Relaxed structures: P63/mmc C(0001) on Pm-3m Na3OCl(100)

15 cells of C(0001) on 4 of Na3OCl(100), with [25-70] along [010]; the film is strained by +2.1% and −1.8% in the plane and +0.3% along its normal. The learned potential PET-MAD placed the film on the substrate, for up to three pairs of terminations. DFT then relaxed up to 6 Å on each side of the interface, with the rest of the substrate held and the rest of the film rigid, and the same atoms of each slab alone.

The interface (C120Cl20Na60O20), relaxed in r2SCAN+rVV10:
220
Lattice="8.8654 0 0 0 8.8654 0 0 0 48" pbc="T T F"
Na 2.217 2.217 7.229
Na 6.649 2.217 7.229
Na 2.217 6.65 7.229
Na 6.649 6.65 7.229
Cl 4.425 0.002 7.335
Cl 8.857 0.002 7.335
Cl 4.425 4.435 7.335
Cl 8.857 4.435 7.335
Na 2.204 0.002 9.427
Na 6.637 0.002 9.427
O 2.216 2.218 9.406
Na 4.432 2.222 9.421
O 6.648 2.218 9.406
Na 8.864 2.222 9.421
Na 2.204 4.434 9.427
Na 6.637 4.434 9.427
O 2.216 6.651 9.406
Na 4.432 6.655 9.421
O 6.648 6.651 9.406
Na 8.864 6.655 9.421
Cl 4.429 0.008 11.631
Cl 8.862 0.008 11.631
Na 2.211 2.21 11.626
Na 6.644 2.21 11.626
Cl 4.429 4.44 11.631
Cl 8.862 4.44 11.631
Na 2.211 6.643 11.626
Na 6.644 6.643 11.626
Na 2.216 0 13.839
Na 6.649 0 13.839
Na 0 2.216 13.839
O 2.216 2.216 13.839
Na 4.433 2.216 13.839
O 6.649 2.216 13.839
Na 2.216 4.433 13.839
Na 6.649 4.433 13.839
Na 0 6.649 13.839
O 2.216 6.649 13.839
Na 4.433 6.649 13.839
O 6.649 6.649 13.839
Cl 0 0 16.056
Cl 4.433 0 16.056
Na 2.216 2.216 16.056
Na 6.649 2.216 16.056
Cl 0 4.433 16.056
Cl 4.433 4.433 16.056
Na 2.216 6.649 16.056
Na 6.649 6.649 16.056
Na 2.216 0 18.272
Na 6.649 0 18.272
Na 0 2.216 18.272
O 2.216 2.216 18.272
Na 4.433 2.216 18.272
O 6.649 2.216 18.272
Na 2.216 4.433 18.272
Na 6.649 4.433 18.272
Na 0 6.649 18.272
O 2.216 6.649 18.272
Na 4.433 6.649 18.272
O 6.649 6.649 18.272
Cl 0 0 20.488
Cl 4.433 0 20.488
Na 2.216 2.216 20.488
Na 6.649 2.216 20.488
Cl 0 4.433 20.488
Cl 4.433 4.433 20.488
Na 2.216 6.649 20.488
Na 6.649 6.649 20.488
Na 2.216 0 22.705
Na 6.649 0 22.705
Na 0 2.216 22.705
O 2.216 2.216 22.705
Na 4.433 2.216 22.705
O 6.649 2.216 22.705
Na 2.216 4.433 22.705
Na 6.649 4.433 22.705
Na 0 6.649 22.705
O 2.216 6.649 22.705
Na 4.433 6.649 22.705
O 6.649 6.649 22.705
Na 2.226 2.184 24.936
Na 6.644 2.219 24.936
Na 6.668 6.644 24.935
Na 2.191 6.685 24.935
Cl 4.435 0.004 24.966
Cl 8.861 0.003 24.96
Cl 4.438 4.431 24.979
Cl 8.859 4.434 24.974
O 2.208 6.658 27.146
Na 6.645 0.001 27.203
Na 0.002 2.228 27.196
O 2.219 2.219 27.151
Na 4.434 2.222 27.218
O 6.65 2.217 27.155
Na 2.22 4.439 27.168
Na 6.645 4.434 27.213
Na 4.426 6.649 27.174
O 6.645 6.649 27.151
Na 8.86 6.648 27.242
Na 2.214 0.005 27.276
C 7.066 0.123 30.348
C 0.373 3.268 30.346
C 8.245 4.259 30.349
C 4.513 4.452 30.349
C 3.517 5.442 30.346
C 5.694 8.586 30.349
C 3.326 0.312 30.355
C 4.7 0.714 30.35
C 0.969 0.905 30.355
C 2.339 1.31 30.361
C 7.464 1.495 30.353
C 8.836 1.895 30.35
C 5.103 2.085 30.354
C 6.473 2.487 30.355
C 2.741 2.679 30.359
C 4.112 3.079 30.354
C 1.746 3.668 30.356
C 6.874 3.857 30.354
C 5.886 4.856 30.357
C 2.146 5.04 30.354
C 8.649 5.632 30.356
C 1.154 6.033 30.359
C 6.284 6.227 30.356
C 7.655 6.625 30.359
C 3.92 6.813 30.352
C 5.29 7.215 30.355
C 1.554 7.403 30.364
C 2.925 7.806 30.361
C 8.059 7.995 30.354
C 0.565 8.399 30.359
C 7.176 0.03 33.681
C 8.546 0.437 33.682
C 4.816 0.625 33.68
C 6.188 1.027 33.681
C 2.45 1.214 33.681
C 3.821 1.616 33.681
C 0.087 1.807 33.681
C 1.459 2.208 33.68
C 6.587 2.399 33.681
C 7.958 2.799 33.68
C 4.222 2.987 33.682
C 5.593 3.39 33.681
C 1.859 3.579 33.682
C 3.231 3.982 33.68
C 8.359 4.17 33.68
C 0.865 4.571 33.683
C 5.997 4.761 33.68
C 7.368 5.164 33.681
C 3.631 5.354 33.68
C 5.003 5.754 33.681
C 1.266 5.942 33.68
C 2.637 6.346 33.681
C 7.771 6.535 33.682
C 0.277 6.938 33.681
C 5.403 7.125 33.681
C 6.775 7.524 33.681
C 3.042 7.716 33.683
C 4.413 8.12 33.68
C 0.675 8.311 33.681
C 2.048 8.708 33.682
C 7.062 0.181 37.006
C 3.323 0.373 37.005
C 4.698 0.772 37.006
C 0.959 0.964 37.005
C 2.334 1.363 37.006
C 7.461 1.555 37.005
C 8.835 1.954 37.006
C 5.096 2.146 37.005
C 6.471 2.545 37.006
C 2.732 2.737 37.005
C 4.107 3.136 37.006
C 0.368 3.328 37.005
C 1.742 3.727 37.006
C 6.87 3.919 37.005
C 8.244 4.318 37.006
C 4.505 4.51 37.005
C 5.88 4.909 37.006
C 2.141 5.101 37.005
C 3.516 5.5 37.006
C 8.643 5.692 37.005
C 1.151 6.091 37.006
C 6.279 6.283 37.005
C 7.653 6.682 37.006
C 3.914 6.874 37.005
C 5.289 7.273 37.006
C 1.55 7.465 37.005
C 2.925 7.864 37.006
C 8.052 8.056 37.005
C 0.56 8.455 37.006
C 5.688 8.647 37.005
C 1.856 0.023 40.529
C 6.983 0.215 40.529
C 8.357 0.614 40.529
C 4.619 0.806 40.529
C 5.993 1.205 40.529
C 2.255 1.397 40.529
C 3.629 1.796 40.529
C 8.756 1.988 40.529
C 1.265 2.387 40.529
C 6.392 2.579 40.529
C 7.766 2.978 40.529
C 4.028 3.17 40.529
C 5.402 3.569 40.529
C 1.664 3.761 40.529
C 3.038 4.16 40.529
C 8.165 4.352 40.529
C 0.674 4.751 40.529
C 5.801 4.943 40.529
C 7.176 5.342 40.529
C 3.437 5.534 40.529
C 4.811 5.933 40.529
C 1.073 6.125 40.529
C 2.447 6.524 40.529
C 7.574 6.716 40.529
C 0.083 7.115 40.529
C 5.21 7.307 40.529
C 6.585 7.706 40.529
C 2.846 7.898 40.529
C 4.22 8.297 40.529
C 0.482 8.489 40.529

The strained slab of P63/mmc C(0001) alone (C120), relaxed in r2SCAN+rVV10:
120
Lattice="8.8654 0 0 0 8.8654 0 0 0 24" pbc="T T F"
C 7.113 0.104 7.039
C 3.378 0.291 7.036
C 4.748 0.696 7.037
C 1.014 0.882 7.036
C 2.385 1.286 7.038
C 7.516 1.474 7.036
C 0.022 1.877 7.037
C 5.152 2.067 7.037
C 6.523 2.468 7.037
C 2.787 2.657 7.037
C 4.158 3.059 7.036
C 0.423 3.247 7.038
C 1.793 3.65 7.038
C 6.926 3.838 7.037
C 8.296 4.241 7.037
C 4.559 4.43 7.038
C 5.931 4.83 7.038
C 2.195 5.021 7.035
C 3.566 5.422 7.038
C 8.695 5.612 7.038
C 1.2 6.015 7.036
C 6.332 6.202 7.035
C 7.702 6.606 7.038
C 3.969 6.792 7.038
C 5.34 7.196 7.035
C 1.605 7.384 7.037
C 2.976 7.786 7.038
C 8.106 7.976 7.037
C 0.612 8.377 7.036
C 5.742 8.567 7.037
C 7.223 0.025 10.385
C 8.596 0.425 10.386
C 4.861 0.616 10.386
C 6.232 1.019 10.385
C 2.498 1.208 10.384
C 3.869 1.609 10.386
C 0.132 1.798 10.385
C 1.504 2.198 10.385
C 6.633 2.39 10.386
C 8.004 2.79 10.384
C 4.269 2.981 10.386
C 5.64 3.382 10.386
C 1.903 3.571 10.387
C 3.275 3.972 10.386
C 8.407 4.162 10.387
C 0.913 4.566 10.386
C 6.044 4.752 10.385
C 7.414 5.155 10.387
C 3.678 5.344 10.383
C 5.051 5.744 10.386
C 1.314 5.938 10.385
C 2.686 6.338 10.386
C 7.815 6.527 10.383
C 0.32 6.929 10.385
C 5.45 7.116 10.387
C 6.822 7.519 10.385
C 3.087 7.709 10.385
C 4.459 8.11 10.386
C 0.725 8.299 10.389
C 2.095 8.703 10.384
C 7.198 0.083 13.738
C 3.459 0.275 13.738
C 4.833 0.674 13.738
C 1.095 0.866 13.738
C 2.469 1.265 13.738
C 7.596 1.457 13.738
C 0.105 1.856 13.738
C 5.232 2.048 13.738
C 6.606 2.447 13.738
C 2.868 2.639 13.738
C 4.242 3.038 13.738
C 0.504 3.23 13.738
C 1.878 3.629 13.738
C 7.005 3.821 13.738
C 8.38 4.22 13.738
C 4.641 4.412 13.738
C 6.016 4.811 13.738
C 2.277 5.003 13.738
C 3.651 5.402 13.738
C 8.778 5.594 13.738
C 1.287 5.993 13.738
C 6.414 6.185 13.738
C 7.789 6.584 13.738
C 4.05 6.776 13.738
C 5.424 7.175 13.738
C 1.686 7.367 13.738
C 3.06 7.766 13.738
C 8.187 7.958 13.738
C 0.696 8.357 13.738
C 5.823 8.549 13.738
C 7.119 0.117 17.261
C 8.493 0.516 17.261
C 4.755 0.708 17.261
C 6.129 1.107 17.261
C 2.391 1.299 17.261
C 3.765 1.698 17.261
C 0.027 1.89 17.261
C 1.401 2.289 17.261
C 6.528 2.481 17.261
C 7.902 2.88 17.261
C 4.164 3.072 17.261
C 5.538 3.471 17.261
C 1.8 3.663 17.261
C 3.174 4.062 17.261
C 8.301 4.254 17.261
C 0.81 4.653 17.261
C 5.937 4.845 17.261
C 7.311 5.244 17.261
C 3.573 5.436 17.261
C 4.947 5.835 17.261
C 1.209 6.027 17.261
C 2.583 6.426 17.261
C 7.71 6.618 17.261
C 0.219 7.017 17.261
C 5.346 7.21 17.261
C 6.72 7.608 17.261
C 2.982 7.801 17.261
C 4.356 8.199 17.261
C 0.618 8.392 17.261
C 1.992 8.79 17.261

The interface (C120Cl20Na60O20), relaxed in r2SCAN+rVV10:
220
Lattice="8.8654 0 0 0 8.8654 0 0 0 48" pbc="T T F"
Na 2.219 0 7.294
Na 6.651 0 7.294
Na 0.001 2.216 7.296
O 2.213 2.216 7.332
Na 4.433 2.216 7.296
O 6.645 2.216 7.332
Na 2.219 4.433 7.294
Na 6.651 4.433 7.294
Na 0.001 6.649 7.296
O 2.213 6.649 7.332
Na 4.433 6.649 7.296
O 6.645 6.649 7.332
Cl 4.425 0.006 9.494
Cl 8.858 0.006 9.494
Na 2.211 2.211 9.544
Na 6.644 2.211 9.544
Cl 4.425 4.439 9.494
Cl 8.858 4.439 9.494
Na 2.211 6.644 9.544
Na 6.644 6.644 9.544
Na 2.216 0 11.762
Na 6.649 0 11.762
Na 0 2.216 11.762
O 2.216 2.216 11.762
Na 4.433 2.216 11.762
O 6.649 2.216 11.762
Na 2.216 4.433 11.762
Na 6.649 4.433 11.762
Na 0 6.649 11.762
O 2.216 6.649 11.762
Na 4.433 6.649 11.762
O 6.649 6.649 11.762
Cl 0 0 13.979
Cl 4.433 0 13.979
Na 2.216 2.216 13.979
Na 6.649 2.216 13.979
Cl 0 4.433 13.979
Cl 4.433 4.433 13.979
Na 2.216 6.649 13.979
Na 6.649 6.649 13.979
Na 2.216 0 16.195
Na 6.649 0 16.195
Na 0 2.216 16.195
O 2.216 2.216 16.195
Na 4.433 2.216 16.195
O 6.649 2.216 16.195
Na 2.216 4.433 16.195
Na 6.649 4.433 16.195
Na 0 6.649 16.195
O 2.216 6.649 16.195
Na 4.433 6.649 16.195
O 6.649 6.649 16.195
Cl 0 0 18.411
Cl 4.433 0 18.411
Na 2.216 2.216 18.411
Na 6.649 2.216 18.411
Cl 0 4.433 18.411
Cl 4.433 4.433 18.411
Na 2.216 6.649 18.411
Na 6.649 6.649 18.411
Na 2.216 0 20.628
Na 6.649 0 20.628
Na 0 2.216 20.628
O 2.216 2.216 20.628
Na 4.433 2.216 20.628
O 6.649 2.216 20.628
Na 2.216 4.433 20.628
Na 6.649 4.433 20.628
Na 0 6.649 20.628
O 2.216 6.649 20.628
Na 4.433 6.649 20.628
O 6.649 6.649 20.628
Cl 4.42 0.005 22.795
Na 2.144 2.226 22.849
Cl 4.449 4.427 22.796
Cl 8.85 4.44 22.797
Na 2.294 6.639 22.85
Cl 0.014 8.858 22.796
Na 6.72 2.2 22.85
Na 6.576 6.662 22.852
Na 0.002 6.654 24.948
Na 4.433 2.22 24.952
O 2.212 2.217 25.068
O 6.653 2.213 25.072
Na 2.212 4.432 25.086
Na 6.657 4.431 25.056
O 2.222 6.647 25.071
O 6.647 6.648 25.076
Na 2.225 8.864 25.06
Na 6.643 8.863 25.099
Na 0 2.207 25.195
Na 4.435 6.641 25.206
Cl 4.422 0.073 27.04
Cl 4.439 4.358 27.039
Cl 0 4.495 27.042
Cl 0.01 8.792 27.04
Na 2.391 2.201 27.283
Na 6.464 2.239 27.285
Na 6.842 6.623 27.291
Na 2.033 6.667 27.284
C 2.437 0.079 30.342
C 7.568 0.27 30.342
C 5.203 0.859 30.349
C 6.574 1.262 30.341
C 2.843 1.449 30.331
C 4.214 1.857 30.345
C 0.477 2.045 30.341
C 1.85 2.445 30.327
C 6.977 2.636 30.336
C 8.35 3.037 30.346
C 4.612 3.229 30.349
C 5.983 3.629 30.339
C 2.249 3.818 30.343
C 1.256 4.81 30.349
C 6.387 4.999 30.337
C 7.759 5.397 30.347
C 4.023 5.59 30.342
C 5.394 5.991 30.337
C 1.654 6.183 30.337
C 3.029 6.582 30.338
C 8.159 6.77 30.335
C 0.664 7.177 30.337
C 5.793 7.365 30.341
C 7.167 7.765 30.335
C 3.431 7.954 30.345
C 1.063 8.549 30.347
C 0.07 0.676 30.351
C 3.62 4.22 30.352
C 8.752 4.406 30.354
C 4.8 8.356 30.351
C 2.486 0.053 33.657
C 3.858 0.454 33.657
C 0.122 0.646 33.657
C 1.494 1.046 33.657
C 6.622 1.239 33.657
C 7.994 1.638 33.659
C 4.258 1.827 33.657
C 5.629 2.23 33.658
C 1.894 2.418 33.659
C 3.266 2.819 33.658
C 8.394 3.01 33.658
C 0.901 3.41 33.659
C 6.03 3.602 33.659
C 7.403 4.002 33.657
C 3.667 4.191 33.657
C 5.038 4.595 33.658
C 1.301 4.782 33.657
C 2.674 5.182 33.657
C 7.804 5.374 33.656
C 0.311 5.775 33.658
C 5.441 5.966 33.657
C 6.813 6.368 33.657
C 3.076 6.554 33.659
C 4.447 6.958 33.657
C 0.712 7.147 33.657
C 2.085 7.546 33.658
C 7.214 7.74 33.659
C 8.586 8.14 33.657
C 4.85 8.329 33.657
C 6.221 8.732 33.657
C 2.416 0.133 36.977
C 7.543 0.325 36.976
C 0.052 0.724 36.977
C 5.179 0.916 36.976
C 6.553 1.315 36.977
C 2.815 1.507 36.976
C 4.189 1.906 36.977
C 0.451 2.098 36.976
C 1.825 2.497 36.977
C 6.952 2.689 36.976
C 8.326 3.088 36.977
C 4.588 3.28 36.976
C 5.962 3.679 36.977
C 2.224 3.871 36.976
C 3.598 4.27 36.977
C 8.725 4.462 36.976
C 1.234 4.861 36.977
C 6.361 5.053 36.976
C 7.735 5.452 36.977
C 3.997 5.644 36.976
C 5.371 6.043 36.977
C 1.633 6.235 36.976
C 3.007 6.634 36.977
C 8.134 6.826 36.976
C 0.643 7.225 36.977
C 5.77 7.417 36.976
C 7.144 7.816 36.977
C 3.406 8.008 36.976
C 4.78 8.407 36.977
C 1.042 8.599 36.976
C 2.337 0.167 40.499
C 3.712 0.566 40.499
C 8.839 0.758 40.499
C 1.347 1.157 40.499
C 6.475 1.349 40.499
C 7.849 1.748 40.499
C 4.111 1.94 40.499
C 5.485 2.339 40.499
C 1.746 2.531 40.499
C 3.121 2.93 40.499
C 8.248 3.122 40.499
C 0.756 3.521 40.499
C 5.884 3.713 40.499
C 7.258 4.112 40.499
C 3.52 4.304 40.499
C 4.894 4.703 40.499
C 1.155 4.895 40.499
C 2.53 5.294 40.499
C 7.657 5.486 40.499
C 0.165 5.885 40.499
C 5.293 6.077 40.499
C 6.667 6.476 40.499
C 2.928 6.668 40.499
C 4.303 7.067 40.499
C 0.564 7.259 40.499
C 1.939 7.658 40.499
C 7.066 7.85 40.499
C 8.44 8.249 40.499
C 4.702 8.441 40.499
C 6.076 8.84 40.499
